Relaxed point defects in AlNbO4 (C2/m)

Each is one defect in a periodic cell, named by the atoms that it adds and removes. Nearby atoms may have rearranged, and its site needn't be the most stable one. Unless it was free, the lattice is the bulk crystal's, which may come from another functional.

Pt in place of one Al atom (Al15Nb16O64Pt, charge +1), loosely relaxed in r2SCAN:
96
Lattice="1.9789 7.5327 -6.1728 1.9789 -7.5327 -6.1728 -10.1562 0 -6.1743" pbc="T T T"
Pt -4.35 -0.001 -16.497
O -6.285 0 -16.218
O -4.191 -0.004 -14.495
Al -3.899 -1.945 -14.318
Al -3.898 1.949 -14.318
O -5.817 -1.866 -14.183
O 0.214 -0.001 -14.198
O -5.813 1.866 -14.183
Nb -6.392 -3.761 -13.976
Nb -6.392 3.761 -13.976
Nb -6.427 0.001 -13.939
O -3.729 -1.89 -12.521
O 2.3 -0.001 -12.547
O -3.728 1.891 -12.522
O -6.538 -3.743 -12.17
O -0.471 -1.881 -12.155
O -0.471 1.878 -12.156
O -6.537 3.739 -12.17
O -6.547 0 -12.143
Nb 2.109 -0.002 -10.754
Nb -3.856 -5.592 -10.734
Nb -3.886 -1.869 -10.716
Nb -3.886 1.867 -10.716
Nb -3.857 5.589 -10.735
O -4.454 -3.748 -10.516
O 1.612 -1.888 -10.512
O -4.446 -0.001 -10.517
O 1.612 1.886 -10.513
O -4.454 3.746 -10.514
Al -6.39 -3.693 -10.358
Al -6.39 3.692 -10.358
Al -0.3 -1.895 -10.333
Al -6.366 0 -10.333
Al -0.3 1.893 -10.334
O -6.013 -5.568 -10.125
O -2.1 -5.629 -10.112
O -8.192 -3.762 -10.101
O 0.043 -3.77 -10.136
O -6.029 -1.865 -10.136
O -2.114 -1.883 -10.097
O -8.192 -0.001 -10.098
O 0.038 -0.001 -10.143
O -6.029 1.863 -10.135
O -2.114 1.882 -10.097
O -8.192 3.761 -10.102
O 0.043 3.767 -10.136
O -6.014 5.567 -10.127
O -2.1 5.627 -10.112
O -0.178 -5.652 -8.387
O -4.071 -5.627 -8.439
O 1.986 -3.76 -8.423
O -6.237 -3.749 -8.392
O -4.079 -1.878 -8.427
O -0.179 -1.883 -8.386
O -6.236 -0.001 -8.388
O 1.967 0.001 -8.395
O -4.079 1.876 -8.426
O -0.179 1.881 -8.386
O -6.238 3.749 -8.392
O 1.986 3.756 -8.423
O -4.071 5.626 -8.439
O -0.178 5.65 -8.388
Al 0.166 -3.766 -8.184
Al -5.899 -1.874 -8.179
Al 0.147 -0.001 -8.183
Al -5.898 1.874 -8.179
Al 0.166 3.764 -8.184
O -1.753 -3.768 -8.008
O -7.822 -1.893 -8.016
O -1.761 -0.001 -8.011
O -7.821 1.891 -8.017
O -1.753 3.766 -8.008
Nb -8.377 -0.001 -7.883
Nb -2.293 -5.647 -7.782
Nb -2.299 -1.884 -7.786
Nb -2.299 1.884 -7.786
Nb -2.294 5.645 -7.782
O 0.336 -3.77 -6.365
O -5.72 -1.9 -6.362
O 0.326 -0.001 -6.367
O -5.721 1.898 -6.362
O 0.335 3.77 -6.366
O -8.516 0.002 -6.078
O -2.444 -1.888 -5.985
O -2.444 1.885 -5.985
Nb 0.183 -3.767 -4.564
Nb 0.174 -0.002 -4.57
Nb 0.183 3.765 -4.564
O -0.355 -1.885 -4.342
O -6.329 -0.001 -4.33
O -0.355 1.882 -4.343
Al -2.262 -1.888 -4.168
Al -2.262 1.886 -4.168
O -1.941 -0.001 -3.978
O -0.014 -0.001 -2.272
Al -1.827 -0.001 -2.027

Pt in place of one Al atom (Al15Nb16O64Pt, charge +3, atomic moments summing to 1.8 μB), loosely relaxed in r2SCAN:
96
Lattice="1.9789 7.5327 -6.1728 1.9789 -7.5327 -6.1728 -10.1562 0 -6.1743" pbc="T T T"
Pt -4.358 0 -16.505
O -6.245 -0.001 -16.223
O -4.165 -0.002 -14.549
Al -3.89 -1.978 -14.292
Al -3.89 1.979 -14.292
O -5.803 -1.851 -14.17
O 0.218 -0.001 -14.197
O -5.802 1.85 -14.172
Nb -6.4 -3.754 -13.976
Nb -6.4 3.754 -13.976
Nb -6.453 0 -13.915
O -3.716 -1.886 -12.514
O 2.305 -0.001 -12.547
O -3.716 1.885 -12.514
O -6.545 -3.747 -12.168
O -0.476 -1.884 -12.158
O -0.475 1.881 -12.158
O -6.544 3.744 -12.169
O -6.586 0 -12.13
Nb 2.077 -0.002 -10.766
Nb -3.824 -5.556 -10.728
Nb -3.881 -1.86 -10.705
Nb -3.88 1.858 -10.705
Nb -3.823 5.555 -10.728
O -4.472 -3.751 -10.522
O 1.615 -1.88 -10.522
O -4.451 -0.001 -10.525
O 1.616 1.878 -10.522
O -4.471 3.75 -10.522
Al -6.401 -3.657 -10.365
Al -6.401 3.656 -10.365
Al -0.304 -1.904 -10.336
Al -6.372 0 -10.325
Al -0.304 1.902 -10.336
O 0.041 -0.001 -10.162
O -6.024 -5.605 -10.117
O -2.084 -5.627 -10.118
O -8.189 -3.766 -10.088
O 0.054 -3.77 -10.14
O -6.035 -1.855 -10.131
O -2.115 -1.89 -10.097
O -8.198 -0.001 -10.065
O -6.034 1.854 -10.13
O -2.114 1.888 -10.097
O -8.189 3.767 -10.088
O 0.054 3.768 -10.14
O -6.024 5.604 -10.118
O -2.084 5.625 -10.118
O -4.079 -5.662 -8.471
O -4.079 5.661 -8.471
O -0.179 -5.653 -8.387
O -6.236 -3.746 -8.399
O 1.988 -3.746 -8.424
O -4.08 -1.879 -8.431
O -0.18 -1.88 -8.392
O -6.243 -0.001 -8.384
O 1.971 -0.001 -8.416
O -4.08 1.877 -8.431
O -0.18 1.879 -8.392
O -6.237 3.746 -8.4
O 1.988 3.743 -8.424
O -0.179 5.651 -8.387
Al 0.165 -3.76 -8.185
Al -5.892 -1.866 -8.175
Al 0.143 -0.001 -8.186
Al -5.892 1.865 -8.176
Al 0.165 3.758 -8.185
O -1.756 -3.772 -8.011
O -7.826 -1.881 -7.979
O -1.759 -0.001 -8.014
O -7.826 1.88 -7.979
O -1.756 3.77 -8.011
Nb -8.38 0 -7.917
Nb -2.287 -5.646 -7.778
Nb -2.298 -1.883 -7.782
Nb -2.297 1.882 -7.781
Nb -2.287 5.644 -7.778
O 0.34 -3.772 -6.368
O -5.723 -1.875 -6.355
O 0.348 -0.001 -6.375
O -5.722 1.877 -6.355
O 0.339 3.772 -6.368
O -2.436 -1.887 -5.984
O -8.598 0.002 -6.031
O -2.437 1.883 -5.984
Nb 0.184 -3.766 -4.572
Nb 0.17 -0.001 -4.589
Nb 0.183 3.763 -4.572
O -6.387 -0.001 -4.371
O -0.341 -1.884 -4.339
O -0.341 1.882 -4.34
Al -2.244 -1.89 -4.171
Al -2.245 1.888 -4.171
O -1.924 -0.001 -3.98
O -0.008 -0.001 -2.254
Al -1.831 -0.001 -2.031

Pt in place of one Al atom (Al15Nb16O64Pt, charge -1), loosely relaxed in r2SCAN:
96
Lattice="1.9789 7.5327 -6.1728 1.9789 -7.5327 -6.1728 -10.1562 0 -6.1743" pbc="T T T"
Pt -4.137 -0.001 -16.54
O -6.368 -0.001 -16.226
O -4.178 -0.001 -14.516
Al -3.9 -1.918 -14.317
Al -3.9 1.918 -14.318
O -5.81 -1.864 -14.208
O 0.219 0 -14.212
O -5.81 1.863 -14.209
Nb -6.377 -3.756 -13.985
Nb -6.433 0 -14.005
Nb -6.377 3.754 -13.985
O 2.321 -0.001 -12.562
O -3.731 -1.889 -12.527
O -3.732 1.888 -12.527
O -6.533 -3.735 -12.182
O -0.488 -1.87 -12.171
O -6.525 -0.001 -12.188
O -0.487 1.868 -12.171
O -6.531 3.732 -12.181
Nb 2.096 -0.002 -10.759
Nb -3.897 -5.793 -10.72
Nb -3.89 -1.905 -10.715
Nb -3.89 1.904 -10.714
Nb -3.897 5.791 -10.72
O -4.432 -3.727 -10.498
O 1.594 -1.898 -10.525
O -4.452 -0.001 -10.511
O 1.596 1.895 -10.525
O -4.431 3.725 -10.496
Al -6.334 -3.702 -10.368
Al -6.352 -0.001 -10.365
Al -6.333 3.701 -10.368
Al -0.317 -1.893 -10.344
Al -0.317 1.892 -10.343
O -5.954 -5.563 -10.152
O -5.953 5.561 -10.154
O -8.171 -3.785 -10.114
O 0.053 -3.753 -10.121
O -6.044 -1.863 -10.135
O -2.117 -1.893 -10.06
O -8.204 -0.001 -10.142
O 0.009 0 -10.131
O -6.044 1.862 -10.134
O -2.117 1.892 -10.06
O -8.171 3.784 -10.114
O 0.054 3.751 -10.121
O -2.135 -5.318 -10.017
O -2.134 5.316 -10.017
O -4.086 -5.736 -8.439
O -0.176 -5.639 -8.375
O -6.231 -3.766 -8.399
O 1.994 -3.747 -8.424
O -4.103 -1.87 -8.383
O -0.182 -1.877 -8.373
O -6.252 -0.001 -8.4
O 1.931 -0.002 -8.363
O -4.102 1.868 -8.382
O -0.181 1.876 -8.372
O 1.994 3.745 -8.424
O -6.232 3.765 -8.398
O -0.176 5.638 -8.375
O -4.086 5.735 -8.439
Al 0.168 -3.748 -8.168
Al -5.921 -1.882 -8.171
Al 0.122 -0.001 -8.181
Al -5.92 1.881 -8.171
Al 0.168 3.747 -8.168
O -7.858 -1.903 -8.086
O -7.858 1.902 -8.084
O -1.775 -0.001 -7.998
O -1.734 -3.743 -7.891
Nb -8.366 -0.001 -7.913
O -1.734 3.742 -7.889
Nb -2.298 -5.639 -7.816
Nb -2.321 -1.88 -7.764
Nb -2.32 1.88 -7.765
Nb -2.298 5.639 -7.818
O 0.378 -3.756 -6.352
O -5.884 -1.947 -6.358
O 0.276 0 -6.357
O -5.882 1.944 -6.357
O 0.378 3.756 -6.352
O -8.358 -0.001 -6.115
O -2.499 -1.853 -5.96
O -2.498 1.85 -5.96
Nb 0.19 -3.767 -4.551
O -5.055 -0.001 -4.606
Nb 0.134 -0.002 -4.559
Nb 0.191 3.765 -4.551
O -0.388 -1.889 -4.341
O -0.387 1.888 -4.341
Al -2.341 -1.92 -4.148
Al -2.341 1.918 -4.149
O -1.987 0 -3.955
O -0.019 -0.001 -2.279
Al -1.832 -0.001 -2.022

Pt in place of one Al atom (Al15Nb16O64Pt, atomic moments summing to 1 μB), loosely relaxed in r2SCAN:
96
Lattice="1.9789 7.5327 -6.1728 1.9789 -7.5327 -6.1728 -10.1562 0 -6.1743" pbc="T T T"
Pt -4.316 0 -16.515
O -6.387 -0.001 -16.216
O -4.189 0 -14.496
Al -3.894 -1.933 -14.335
Al -3.894 1.932 -14.335
O -5.812 -1.869 -14.199
O 0.208 -0.001 -14.232
O -5.812 1.868 -14.199
Nb -6.377 -3.76 -13.978
Nb -6.431 0 -13.977
Nb -6.377 3.759 -13.978
O 2.298 0 -12.565
O -3.727 -1.888 -12.532
O -3.727 1.888 -12.532
O -6.526 -3.74 -12.173
O -0.466 -1.864 -12.155
O -6.527 -0.001 -12.169
O -0.466 1.862 -12.155
O -6.525 3.738 -12.173
Nb 2.072 -0.001 -10.764
Nb -3.839 -5.613 -10.736
Nb -3.882 -1.874 -10.727
Nb -3.882 1.871 -10.727
Nb -3.839 5.611 -10.736
O -4.438 -3.729 -10.515
O 1.598 -1.899 -10.508
O -4.442 -0.001 -10.521
O 1.598 1.897 -10.508
O -4.438 3.727 -10.513
Al -6.363 -3.701 -10.358
Al -6.358 -0.001 -10.356
Al -6.362 3.699 -10.357
Al -0.305 -1.897 -10.331
Al -0.305 1.895 -10.331
O -5.968 -5.546 -10.125
O -2.082 -5.518 -10.092
O -8.177 -3.769 -10.106
O 0.052 -3.766 -10.131
O -6.027 -1.863 -10.142
O -2.112 -1.894 -10.089
O -8.187 0 -10.127
O 0.008 -0.001 -10.127
O -6.027 1.861 -10.142
O -2.112 1.893 -10.089
O -8.177 3.768 -10.106
O 0.052 3.764 -10.131
O -5.968 5.545 -10.125
O -2.082 5.516 -10.092
O -4.06 -5.61 -8.421
O -0.165 -5.65 -8.384
O 1.996 -3.758 -8.423
O -6.232 -3.747 -8.386
O -4.079 -1.872 -8.423
O -0.181 -1.885 -8.378
O -6.234 -0.001 -8.399
O 1.938 -0.001 -8.363
O -4.079 1.87 -8.423
O -0.181 1.883 -8.379
O -6.232 3.746 -8.386
O 1.996 3.757 -8.423
O -4.06 5.609 -8.421
O -0.165 5.648 -8.384
Al 0.175 -3.763 -8.176
Al -5.899 -1.873 -8.183
Al 0.132 -0.001 -8.179
Al -5.898 1.872 -8.183
Al 0.175 3.762 -8.176
O -1.738 -3.762 -7.971
O -7.823 -1.896 -8.039
O -1.771 -0.001 -8.012
O -7.823 1.895 -8.038
O -1.737 3.761 -7.971
Nb -8.368 0 -7.894
Nb -2.286 -5.646 -7.786
Nb -2.303 -1.886 -7.783
Nb -2.303 1.885 -7.783
Nb -2.286 5.645 -7.787
O 0.356 -3.769 -6.359
O -5.733 -1.905 -6.37
O 0.291 0 -6.362
O -5.732 1.903 -6.37
O 0.356 3.768 -6.359
O -8.469 -0.001 -6.102
O -2.448 -1.875 -5.98
O -2.448 1.872 -5.98
Nb 0.194 -3.774 -4.557
Nb 0.168 -0.001 -4.564
Nb 0.194 3.771 -4.557
O -0.354 -1.888 -4.343
O -6.011 -0.001 -4.284
O -0.354 1.887 -4.343
Al -2.261 -1.9 -4.162
Al -2.261 1.898 -4.162
O -1.951 -0.001 -3.975
O -0.01 -0.001 -2.287
Al -1.821 -0.001 -2.026

Pt in place of one Al atom (Al15Nb16O64Pt, charge +2, atomic moments summing to 0.9 μB), loosely relaxed in r2SCAN:
96
Lattice="1.9789 7.5327 -6.1728 1.9789 -7.5327 -6.1728 -10.1562 0 -6.1743" pbc="T T T"
Pt -4.336 0 -16.499
O -6.253 -0.001 -16.231
O -4.16 -0.001 -14.548
Al -3.889 -1.979 -14.313
Al -3.889 1.978 -14.313
O -5.801 -1.853 -14.181
O 0.219 -0.001 -14.193
O -5.8 1.852 -14.181
Nb -6.396 -3.757 -13.979
Nb -6.396 3.756 -13.979
Nb -6.442 0 -13.929
O -3.719 -1.881 -12.524
O 2.306 -0.001 -12.542
O -3.719 1.88 -12.525
O -6.541 -3.733 -12.174
O -0.473 -1.885 -12.156
O -0.473 1.882 -12.156
O -6.54 3.73 -12.174
O -6.576 -0.001 -12.139
Nb 2.101 -0.002 -10.756
Nb -3.845 -5.556 -10.725
Nb -3.881 -1.857 -10.716
Nb -3.88 1.855 -10.716
Nb -3.845 5.554 -10.725
O -4.459 -3.738 -10.522
O 1.615 -1.884 -10.514
O -4.456 -0.001 -10.525
O 1.615 1.882 -10.514
O -4.459 3.736 -10.521
Al -6.402 -3.673 -10.366
Al -6.401 3.672 -10.366
Al -0.3 -1.9 -10.333
Al -6.376 -0.001 -10.33
Al -0.3 1.898 -10.333
O 0.045 -0.001 -10.152
O -6.013 -5.565 -10.127
O -2.094 -5.63 -10.115
O -8.194 -3.76 -10.093
O 0.047 -3.77 -10.136
O -6.033 -1.859 -10.135
O -2.114 -1.88 -10.098
O -8.2 0 -10.073
O -6.033 1.857 -10.135
O -2.114 1.879 -10.098
O -8.194 3.76 -10.094
O 0.047 3.768 -10.136
O -6.012 5.564 -10.128
O -2.095 5.629 -10.115
O -4.07 -5.655 -8.459
O -4.07 5.653 -8.459
O -0.179 -5.652 -8.383
O 1.987 -3.752 -8.421
O -6.234 -3.74 -8.392
O -4.081 -1.873 -8.428
O -0.18 -1.881 -8.388
O -6.246 -0.001 -8.386
O 1.971 -0.001 -8.405
O -4.081 1.871 -8.428
O -0.18 1.879 -8.388
O -6.234 3.74 -8.393
O 1.987 3.75 -8.421
O -0.179 5.651 -8.383
Al 0.166 -3.762 -8.183
Al -5.897 -1.867 -8.178
Al 0.144 -0.001 -8.183
Al -5.897 1.866 -8.178
Al 0.166 3.761 -8.183
O -1.757 -3.769 -8.012
O -7.827 -1.886 -7.996
O -1.76 -0.001 -8.012
O -7.826 1.885 -7.995
O -1.757 3.768 -8.012
Nb -8.381 0 -7.891
Nb -2.285 -5.646 -7.777
Nb -2.3 -1.883 -7.783
Nb -2.3 1.882 -7.783
Nb -2.285 5.645 -7.777
O 0.333 -3.767 -6.365
O -5.732 -1.872 -6.354
O 0.338 -0.001 -6.37
O -5.731 1.872 -6.354
O 0.333 3.767 -6.365
O -2.44 -1.886 -5.984
O -8.564 0 -6.039
O -2.44 1.883 -5.984
Nb 0.182 -3.767 -4.567
Nb 0.169 -0.001 -4.579
Nb 0.182 3.764 -4.567
O -6.377 -0.001 -4.355
O -0.35 -1.883 -4.337
O -0.35 1.881 -4.337
Al -2.254 -1.889 -4.168
Al -2.254 1.887 -4.168
O -1.932 -0.001 -3.974
O -0.008 -0.001 -2.253
Al -1.829 -0.001 -2.026
